Relaxed surfaces of AsSi2Ni9 (P4/mmm)

Miller indices refer to the conventional cell with roughly a = 3.5 Å, c = 10.5 Å. A slab's termination, or an adsorbate's site, needn't be the most stable one. Unless it was free, the lattice is the bulk crystal's, which may come from another functional.

A (113) slab (5 As, 45 Ni and 10 Si atoms), relaxed in r2SCAN:
60
Lattice="4.9376 0 0 2.4688 12.8392 0 0 0 22.1184" pbc="T T F"
As 4.938 8.597 6.889
Si 2.469 4.241 7.026
Ni 1.251 6.366 7.009
Ni 3.686 6.366 7.009
Ni 2.469 8.578 7.017
Ni 2.469 0.002 7.086
Si 4.938 0.031 7.069
Ni 1.219 2.146 7.076
Ni 3.719 2.146 7.076
Ni 4.938 4.243 7.056
Ni 3.702 10.772 7.078
Ni 6.173 10.772 7.078
Ni 2.469 2.84 9.048
Si 4.938 2.829 9.027
Ni 1.231 4.959 9.017
Ni 3.707 4.959 9.017
As 2.469 7.151 8.972
Ni 4.938 7.16 9.018
Si 4.938 11.442 9.048
Ni 1.237 0.721 9.063
Ni 3.701 0.721 9.063
Ni 3.706 9.322 9.06
Ni 6.169 9.322 9.06
Ni 2.469 11.429 9.062
Ni 1.235 3.529 11.026
Ni 3.703 3.529 11.026
Si 2.469 1.414 11.059
Ni 4.938 1.421 11.063
Ni 2.469 5.719 11.059
As 4.938 5.719 11.059
Ni 3.703 7.909 11.092
Ni 6.172 7.909 11.092
Si 2.469 10.023 11.06
Ni 4.938 10.016 11.055
Ni 3.703 12.138 11.059
Ni 6.172 12.138 11.059
Ni 2.469 0.009 13.056
Ni 1.232 2.115 13.059
Ni 3.706 2.115 13.059
As 2.469 4.286 13.147
Ni 4.938 4.277 13.1
Ni 3.707 6.478 13.101
Ni 6.168 6.478 13.101
Ni 2.469 8.598 13.071
Si 4.938 8.608 13.091
Ni 3.701 10.716 13.056
Ni 6.174 10.716 13.056
Si 2.469 12.834 13.07
Ni 1.236 0.666 15.04
Ni 3.702 0.666 15.04
Ni 3.719 9.291 15.043
Ni 6.157 9.291 15.043
Ni 2.469 11.435 15.032
Si 4.938 11.406 15.049
Ni 2.469 2.86 15.101
Ni 1.251 5.071 15.11
Ni 3.686 5.071 15.11
Si 2.469 7.196 15.092
Ni 4.938 7.194 15.063
As 4.938 2.84 15.229

A (113) slab with H2O added as an adsorbate (10 As, 2 H, 90 Ni, 1 O and 20 Si atoms), relaxed in r2SCAN with the first 72 atoms held:
123
Lattice="9.8751 0 0 2.4688 12.8392 0 0 0 22.1184" pbc="T T F"
As 4.938 8.597 5.639
As 9.875 8.597 5.639
Ni 2.469 0.002 5.836
Si 4.938 0.031 5.819
Ni 7.406 0.002 5.836
Si 9.875 0.031 5.819
Ni 1.219 2.146 5.826
Ni 3.719 2.146 5.826
Ni 6.157 2.146 5.826
Ni 8.656 2.146 5.826
Si 2.469 4.241 5.776
Ni 4.938 4.243 5.806
Si 7.406 4.241 5.776
Ni 9.875 4.243 5.806
Ni 1.251 6.366 5.759
Ni 3.686 6.366 5.759
Ni 6.189 6.366 5.759
Ni 8.624 6.366 5.759
Ni 2.469 8.578 5.767
Ni 7.406 8.578 5.767
Ni 3.702 10.772 5.828
Ni 6.173 10.772 5.828
Ni 8.639 10.772 5.828
Ni 11.111 10.772 5.828
As 2.469 7.151 7.722
As 7.406 7.151 7.722
Ni 1.237 0.721 7.813
Ni 3.701 0.721 7.813
Ni 6.174 0.721 7.813
Ni 8.638 0.721 7.813
Ni 2.469 2.84 7.798
Si 4.938 2.829 7.777
Ni 7.406 2.84 7.798
Si 9.875 2.829 7.777
Ni 1.231 4.959 7.767
Ni 3.707 4.959 7.767
Ni 6.168 4.959 7.767
Ni 8.645 4.959 7.767
Ni 4.938 7.16 7.768
Ni 9.875 7.16 7.768
Ni 3.706 9.322 7.81
Ni 6.169 9.322 7.81
Ni 8.643 9.322 7.81
Ni 11.107 9.322 7.81
Ni 2.469 11.429 7.812
Si 4.938 11.442 7.798
Ni 7.406 11.429 7.812
Si 9.875 11.442 7.798
Si 2.469 1.414 9.809
Ni 4.938 1.421 9.813
Si 7.406 1.414 9.809
Ni 9.875 1.421 9.813
Ni 1.235 3.529 9.776
Ni 3.703 3.529 9.776
Ni 6.172 3.529 9.776
Ni 8.641 3.529 9.776
Ni 2.469 5.719 9.809
As 4.938 5.719 9.809
Ni 7.406 5.719 9.809
As 9.875 5.719 9.809
Ni 3.703 7.909 9.842
Ni 6.172 7.909 9.842
Ni 8.641 7.909 9.842
Ni 11.11 7.909 9.842
Si 2.469 10.023 9.81
Ni 4.938 10.016 9.805
Si 7.406 10.023 9.81
Ni 9.875 10.016 9.805
Ni 3.703 12.138 9.809
Ni 6.172 12.138 9.809
Ni 8.641 12.138 9.809
Ni 11.11 12.138 9.809
Ni 7.393 0.006 11.807
Ni 1.238 2.099 11.797
Ni 3.717 2.085 11.793
Ni 6.17 2.127 11.811
Ni 8.647 2.091 11.799
Ni 4.899 4.275 11.84
Ni 3.788 6.531 11.812
Ni 8.732 6.496 11.8
Ni 2.454 8.595 11.816
Si 4.958 8.609 11.842
Ni 7.413 8.589 11.824
Si 9.889 8.608 11.842
Ni 3.702 10.703 11.799
Ni 6.179 10.713 11.802
Ni 8.64 10.709 11.801
Ni 11.113 10.722 11.806
Si 2.469 12.824 11.816
Ni 4.932 12.833 11.812
Si 7.408 12.83 11.817
As 2.446 4.259 11.864
As 7.39 4.266 11.876
Ni 1.324 6.386 11.946
Ni 6.248 6.427 11.908
Ni 9.881 4.257 11.951
Ni 8.628 0.633 13.791
Ni 1.232 0.676 13.792
Ni 3.696 0.654 13.793
Ni 6.165 0.685 13.791
Ni 2.501 2.867 13.805
Ni 7.447 2.866 13.837
Ni 3.489 5.179 13.781
Ni 8.408 5.189 13.812
Ni 4.955 7.193 13.821
Ni 9.87 7.224 13.804
Si 2.473 7.28 13.824
Ni 3.73 9.298 13.788
Ni 6.157 9.311 13.797
Ni 8.657 9.31 13.798
Ni 11.091 9.319 13.8
Ni 2.491 11.435 13.779
Si 4.944 11.41 13.802
Ni 7.416 11.445 13.778
Si 9.87 11.408 13.804
Ni 5.991 4.966 13.902
Si 7.392 7.256 13.853
As 4.938 2.807 13.992
As 9.865 2.753 13.954
Ni 1.008 5.004 14.075
O 1.098 5.086 16.158
H 2.036 4.995 16.373
H 10.737 5.992 16.402

A (113) slab with NH3 added as an adsorbate (10 As, 3 H, 1 N, 90 Ni and 20 Si atoms), relaxed in r2SCAN with the first 72 atoms held:
124
Lattice="9.8751 0 0 2.4688 12.8392 0 0 0 22.1184" pbc="T T F"
As 4.938 8.597 5.639
As 9.875 8.597 5.639
Ni 2.469 0.002 5.836
Si 4.938 0.031 5.819
Ni 7.406 0.002 5.836
Si 9.875 0.031 5.819
Ni 1.219 2.146 5.826
Ni 3.719 2.146 5.826
Ni 6.157 2.146 5.826
Ni 8.656 2.146 5.826
Si 2.469 4.241 5.776
Ni 4.938 4.243 5.806
Si 7.406 4.241 5.776
Ni 9.875 4.243 5.806
Ni 1.251 6.366 5.759
Ni 3.686 6.366 5.759
Ni 6.189 6.366 5.759
Ni 8.624 6.366 5.759
Ni 2.469 8.578 5.767
Ni 7.406 8.578 5.767
Ni 3.702 10.772 5.828
Ni 6.173 10.772 5.828
Ni 8.639 10.772 5.828
Ni 11.111 10.772 5.828
As 2.469 7.151 7.722
As 7.406 7.151 7.722
Ni 1.237 0.721 7.813
Ni 3.701 0.721 7.813
Ni 6.174 0.721 7.813
Ni 8.638 0.721 7.813
Ni 2.469 2.84 7.798
Si 4.938 2.829 7.777
Ni 7.406 2.84 7.798
Si 9.875 2.829 7.777
Ni 1.231 4.959 7.767
Ni 3.707 4.959 7.767
Ni 6.168 4.959 7.767
Ni 8.645 4.959 7.767
Ni 4.938 7.16 7.768
Ni 9.875 7.16 7.768
Ni 3.706 9.322 7.81
Ni 6.169 9.322 7.81
Ni 8.643 9.322 7.81
Ni 11.107 9.322 7.81
Ni 2.469 11.429 7.812
Si 4.938 11.442 7.798
Ni 7.406 11.429 7.812
Si 9.875 11.442 7.798
Si 2.469 1.414 9.809
Ni 4.938 1.421 9.813
Si 7.406 1.414 9.809
Ni 9.875 1.421 9.813
Ni 1.235 3.529 9.776
Ni 3.703 3.529 9.776
Ni 6.172 3.529 9.776
Ni 8.641 3.529 9.776
Ni 2.469 5.719 9.809
As 4.938 5.719 9.809
Ni 7.406 5.719 9.809
As 9.875 5.719 9.809
Ni 3.703 7.909 9.842
Ni 6.172 7.909 9.842
Ni 8.641 7.909 9.842
Ni 11.11 7.909 9.842
Si 2.469 10.023 9.81
Ni 4.938 10.016 9.805
Si 7.406 10.023 9.81
Ni 9.875 10.016 9.805
Ni 3.703 12.138 9.809
Ni 6.172 12.138 9.809
Ni 8.641 12.138 9.809
Ni 11.11 12.138 9.809
Ni 7.392 0.005 11.807
Ni 1.236 2.093 11.794
Ni 3.716 2.081 11.792
Ni 6.169 2.127 11.814
Ni 8.644 2.089 11.795
As 2.45 4.252 11.848
Ni 4.894 4.277 11.845
Ni 3.797 6.536 11.81
Ni 8.746 6.493 11.793
Ni 2.452 8.594 11.815
Si 4.961 8.609 11.842
Ni 7.415 8.585 11.826
Si 9.89 8.605 11.844
Ni 3.703 10.701 11.799
Ni 6.181 10.711 11.801
Ni 8.64 10.707 11.8
Ni 11.113 10.722 11.805
Si 2.468 12.82 11.814
Ni 4.933 12.83 11.813
Si 7.409 12.828 11.817
As 7.391 4.26 11.869
Ni 6.259 6.418 11.917
Ni 9.891 4.25 11.973
Ni 1.338 6.371 11.962
Ni 8.627 0.63 13.791
Ni 1.233 0.674 13.794
Ni 3.697 0.653 13.794
Ni 6.167 0.681 13.793
Ni 2.501 2.866 13.793
Ni 7.448 2.867 13.84
Ni 3.462 5.192 13.771
Ni 8.385 5.199 13.802
Ni 4.956 7.193 13.824
Ni 9.866 7.225 13.804
Si 2.473 7.294 13.822
Ni 3.731 9.3 13.787
Ni 6.156 9.312 13.798
Ni 8.656 9.312 13.799
Ni 11.091 9.322 13.799
Ni 2.491 11.435 13.779
Si 4.945 11.41 13.803
Ni 7.416 11.445 13.778
Si 9.869 11.406 13.804
As 9.859 2.739 13.941
Ni 5.97 4.954 13.912
Si 7.387 7.264 13.856
As 4.942 2.793 13.99
Ni 0.982 5.007 14.138
N 1.113 5.072 16.122
H 11.007 6.035 16.441
H 1.955 4.614 16.456
H 10.189 4.617 16.552

A (113) slab with NH3 added as an adsorbate (10 As, 3 H, 1 N, 90 Ni and 20 Si atoms), relaxed in r2SCAN with the first 72 atoms held:
124
Lattice="9.8751 0 0 2.4688 12.8392 0 0 0 22.1184" pbc="T T F"
As 4.938 8.597 5.639
As 9.875 8.597 5.639
Ni 2.469 0.002 5.836
Si 4.938 0.031 5.819
Ni 7.406 0.002 5.836
Si 9.875 0.031 5.819
Ni 1.219 2.146 5.826
Ni 3.719 2.146 5.826
Ni 6.157 2.146 5.826
Ni 8.656 2.146 5.826
Si 2.469 4.241 5.776
Ni 4.938 4.243 5.806
Si 7.406 4.241 5.776
Ni 9.875 4.243 5.806
Ni 1.251 6.366 5.759
Ni 3.686 6.366 5.759
Ni 6.189 6.366 5.759
Ni 8.624 6.366 5.759
Ni 2.469 8.578 5.767
Ni 7.406 8.578 5.767
Ni 3.702 10.772 5.828
Ni 6.173 10.772 5.828
Ni 8.639 10.772 5.828
Ni 11.111 10.772 5.828
As 2.469 7.151 7.722
As 7.406 7.151 7.722
Ni 1.237 0.721 7.813
Ni 3.701 0.721 7.813
Ni 6.174 0.721 7.813
Ni 8.638 0.721 7.813
Ni 2.469 2.84 7.798
Si 4.938 2.829 7.777
Ni 7.406 2.84 7.798
Si 9.875 2.829 7.777
Ni 1.231 4.959 7.767
Ni 3.707 4.959 7.767
Ni 6.168 4.959 7.767
Ni 8.645 4.959 7.767
Ni 4.938 7.16 7.768
Ni 9.875 7.16 7.768
Ni 3.706 9.322 7.81
Ni 6.169 9.322 7.81
Ni 8.643 9.322 7.81
Ni 11.107 9.322 7.81
Ni 2.469 11.429 7.812
Si 4.938 11.442 7.798
Ni 7.406 11.429 7.812
Si 9.875 11.442 7.798
Si 2.469 1.414 9.809
Ni 4.938 1.421 9.813
Si 7.406 1.414 9.809
Ni 9.875 1.421 9.813
Ni 1.235 3.529 9.776
Ni 3.703 3.529 9.776
Ni 6.172 3.529 9.776
Ni 8.641 3.529 9.776
Ni 2.469 5.719 9.809
As 4.938 5.719 9.809
Ni 7.406 5.719 9.809
As 9.875 5.719 9.809
Ni 3.703 7.909 9.842
Ni 6.172 7.909 9.842
Ni 8.641 7.909 9.842
Ni 11.11 7.909 9.842
Si 2.469 10.023 9.81
Ni 4.938 10.016 9.805
Si 7.406 10.023 9.81
Ni 9.875 10.016 9.805
Ni 3.703 12.138 9.809
Ni 6.172 12.138 9.809
Ni 8.641 12.138 9.809
Ni 11.11 12.138 9.809
Ni 2.468 0.009 11.799
Ni 7.405 0.005 11.809
Ni 1.234 2.124 11.807
Ni 3.708 2.122 11.809
Ni 6.17 2.113 11.809
Ni 8.645 2.109 11.81
Ni 4.941 4.283 11.848
Ni 9.869 4.279 11.849
Ni 2.46 8.597 11.817
Si 4.937 8.617 11.83
Ni 7.413 8.599 11.817
Si 9.875 8.609 11.843
Ni 3.704 10.719 11.804
Ni 6.171 10.721 11.804
Ni 8.641 10.712 11.804
Ni 11.109 10.713 11.803
Si 2.474 12.829 11.811
Si 7.4 12.829 11.811
As 2.469 4.285 11.897
As 7.406 4.286 11.896
Ni 3.707 6.483 11.853
Ni 6.168 6.484 11.854
Ni 8.645 6.48 11.853
Ni 11.106 6.475 11.852
Ni 3.696 0.65 13.776
Ni 1.236 0.655 13.775
Ni 6.165 0.662 13.79
Ni 8.643 0.659 13.792
Ni 7.408 2.86 13.849
Si 2.471 7.204 13.844
Ni 4.937 7.2 13.814
Si 7.403 7.204 13.844
Ni 9.879 7.197 13.814
Ni 3.724 9.294 13.776
Ni 6.148 9.296 13.776
Ni 8.653 9.293 13.799
Ni 11.095 9.297 13.798
Ni 2.477 11.437 13.771
Ni 7.4 11.435 13.772
Si 9.874 11.403 13.802
Ni 2.471 2.85 13.858
Ni 1.25 5.066 13.859
Ni 3.684 5.071 13.857
Ni 6.187 5.073 13.859
Ni 8.621 5.077 13.859
As 4.932 2.829 13.975
As 9.881 2.83 13.976
Si 4.936 11.401 14.098
N 4.927 11.375 16.173
H 4.089 10.905 16.506
H 5.741 10.87 16.515
H 4.945 12.322 16.543

A (113) slab (10 As, 90 Ni and 20 Si atoms), relaxed in r2SCAN with the first 72 atoms held:
120
Lattice="9.8751 0 0 2.4688 12.8392 0 0 0 22.1184" pbc="T T F"
As 4.938 8.597 5.639
As 9.875 8.597 5.639
Ni 2.469 0.002 5.836
Si 4.938 0.031 5.819
Ni 7.406 0.002 5.836
Si 9.875 0.031 5.819
Ni 1.219 2.146 5.826
Ni 3.719 2.146 5.826
Ni 6.157 2.146 5.826
Ni 8.656 2.146 5.826
Si 2.469 4.241 5.776
Ni 4.938 4.243 5.806
Si 7.406 4.241 5.776
Ni 9.875 4.243 5.806
Ni 1.251 6.366 5.759
Ni 3.686 6.366 5.759
Ni 6.189 6.366 5.759
Ni 8.624 6.366 5.759
Ni 2.469 8.578 5.767
Ni 7.406 8.578 5.767
Ni 3.702 10.772 5.828
Ni 6.173 10.772 5.828
Ni 8.639 10.772 5.828
Ni 11.111 10.772 5.828
As 2.469 7.151 7.722
As 7.406 7.151 7.722
Ni 1.237 0.721 7.813
Ni 3.701 0.721 7.813
Ni 6.174 0.721 7.813
Ni 8.638 0.721 7.813
Ni 2.469 2.84 7.798
Si 4.938 2.829 7.777
Ni 7.406 2.84 7.798
Si 9.875 2.829 7.777
Ni 1.231 4.959 7.767
Ni 3.707 4.959 7.767
Ni 6.168 4.959 7.767
Ni 8.645 4.959 7.767
Ni 4.938 7.16 7.768
Ni 9.875 7.16 7.768
Ni 3.706 9.322 7.81
Ni 6.169 9.322 7.81
Ni 8.643 9.322 7.81
Ni 11.107 9.322 7.81
Ni 2.469 11.429 7.812
Si 4.938 11.442 7.798
Ni 7.406 11.429 7.812
Si 9.875 11.442 7.798
Si 2.469 1.414 9.809
Ni 4.938 1.421 9.813
Si 7.406 1.414 9.809
Ni 9.875 1.421 9.813
Ni 1.235 3.529 9.776
Ni 3.703 3.529 9.776
Ni 6.172 3.529 9.776
Ni 8.641 3.529 9.776
Ni 2.469 5.719 9.809
As 4.938 5.719 9.809
Ni 7.406 5.719 9.809
As 9.875 5.719 9.809
Ni 3.703 7.909 9.842
Ni 6.172 7.909 9.842
Ni 8.641 7.909 9.842
Ni 11.11 7.909 9.842
Si 2.469 10.023 9.81
Ni 4.938 10.016 9.805
Si 7.406 10.023 9.81
Ni 9.875 10.016 9.805
Ni 3.703 12.138 9.809
Ni 6.172 12.138 9.809
Ni 8.641 12.138 9.809
Ni 11.11 12.138 9.809
Ni 2.46 0.008 11.807
Ni 7.397 0.009 11.807
Ni 1.234 2.126 11.811
Ni 3.708 2.105 11.807
Ni 6.172 2.126 11.812
Ni 8.646 2.105 11.807
Ni 4.922 4.277 11.847
Ni 9.859 4.278 11.847
Ni 3.724 6.493 11.848
Ni 8.661 6.493 11.847
Ni 2.463 8.598 11.822
Si 4.941 8.609 11.841
Ni 7.4 8.598 11.822
Si 9.879 8.61 11.841
Ni 3.702 10.711 11.805
Ni 6.177 10.722 11.807
Ni 8.64 10.711 11.805
Ni 11.114 10.722 11.807
Si 2.468 12.835 11.82
Si 7.406 12.835 11.82
As 2.469 4.284 11.894
As 7.407 4.285 11.894
Ni 1.247 6.465 11.857
Ni 6.185 6.464 11.857
Ni 1.23 0.68 13.791
Ni 3.696 0.652 13.79
Ni 6.168 0.679 13.791
Ni 8.634 0.653 13.789
Si 2.474 7.196 13.844
Ni 4.959 7.194 13.813
Si 7.411 7.198 13.843
Ni 9.896 7.195 13.813
Ni 3.72 9.281 13.792
Ni 6.158 9.302 13.794
Ni 8.657 9.282 13.792
Ni 11.096 9.302 13.794
Ni 2.485 11.435 13.783
Si 4.939 11.406 13.8
Ni 7.422 11.436 13.783
Si 9.877 11.406 13.8
Ni 2.497 2.861 13.852
Ni 7.435 2.863 13.851
Ni 1.226 5.045 13.86
Ni 6.164 5.046 13.862
Ni 3.662 5.095 13.857
Ni 8.6 5.097 13.856
As 4.95 2.838 13.98
As 9.888 2.841 13.979
